Relaxed crystal structures

SmCoIn5 (P4/mmm), relaxed in r2SCAN:
{"group": "P4/mmm", "cell": {"a": 4.564, "c": 7.527}, "sites": [["Sm", "1a", 0, 0, 0], ["Co", "1b", 0, 0, 0.5], ["In", "1c", 0.5, 0.5, 0], ["In", "4i", 0, 0.5, 0.3096]]}

Sm2Pd4Ga3 (Cmce), relaxed in r2SCAN:
{"group": "Cmce", "cell": {"a": 5.603, "b": 15.41, "c": 7.623}, "sites": [["Sm", "8f", 0, 0.1094, 0.4163], ["Pd", "8e", 0.25, 0.4371, 0.25], ["Pd", "8f", 0, 0.1826, 0.0175], ["Ga", "4a", 0, 0, 0], ["Ga", "8e", 0.25, 0.269, 0.25]]}

Sm2Pd4Ga3 (C2/m), relaxed in r2SCAN:
{"group": "C2/m", "cell": {"a": 9.694, "b": 4.569, "c": 8.132, "beta": 113.2}, "sites": [["Sm", "4i", 0.5092, 0, 0.2681], ["Pd", "4i", 0.7539, 0, 0.0927], ["Pd", "4i", 0.2235, 0, 0.292], ["Ga", "2a", 0, 0, 0], ["Ga", "4i", 0.1452, 0, 0.5653]]}

Mg3Ag3Ga8 (Immm), relaxed in r2SCAN:
{"group": "Immm", "cell": {"a": 4.093, "b": 10.034, "c": 12.148}, "sites": [["Mg", "2a", 0, 0, 0], ["Mg", "4i", 0, 0, 0.3091], ["Ag", "2d", 0.5, 0, 0.5], ["Ag", "4h", 0, 0.1914, 0.5], ["Ga", "8l", 0, 0.2804, 0.1443], ["Ga", "8l", 0, 0.3771, 0.3424]]}

Er3Ni3Cu (Cmcm), relaxed in r2SCAN:
{"group": "Cmcm", "cell": {"a": 4, "b": 9.621, "c": 12.845}, "sites": [["Er", "4c", 0, 0.016, 0.25], ["Er", "8f", 0, 0.2972, 0.1028], ["Ni", "4c", 0, 0.7219, 0.25], ["Ni", "8f", 0, 0.4162, 0.5906], ["Cu", "4a", 0, 0, 0]]}

Y3Rh2Au3 (P4/mmm), relaxed in r2SCAN:
{"group": "P4/mmm", "cell": {"a": 3.604, "c": 12.434}, "sites": [["Y", "1a", 0, 0, 0], ["Au", "2h", 0.5, 0.5, 0.122], ["Rh", "2g", 0, 0, 0.2453], ["Y", "2h", 0.5, 0.5, 0.355], ["Au", "1b", 0, 0, 0.5]]}

Mg3Ag3Ga8 (Pm-3m), relaxed in r2SCAN:
{"group": "Pm-3m", "cell": {"a": 6.471}, "sites": [["Mg", "3c", 0, 0.5, 0.5], ["Ag", "3d", 0.5, 0, 0], ["Ga", "8g", 0.2372, 0.2372, 0.2372]]}

Mg3Ag3Zn8 (Pm-3m), no spin, relaxed in r2SCAN:
{"group": "Pm-3m", "cell": {"a": 6.323}, "sites": [["Mg", "3c", 0, 0.5, 0.5], ["Ag", "3d", 0.5, 0, 0], ["Zn", "8g", 0.2151, 0.2151, 0.2151]]}
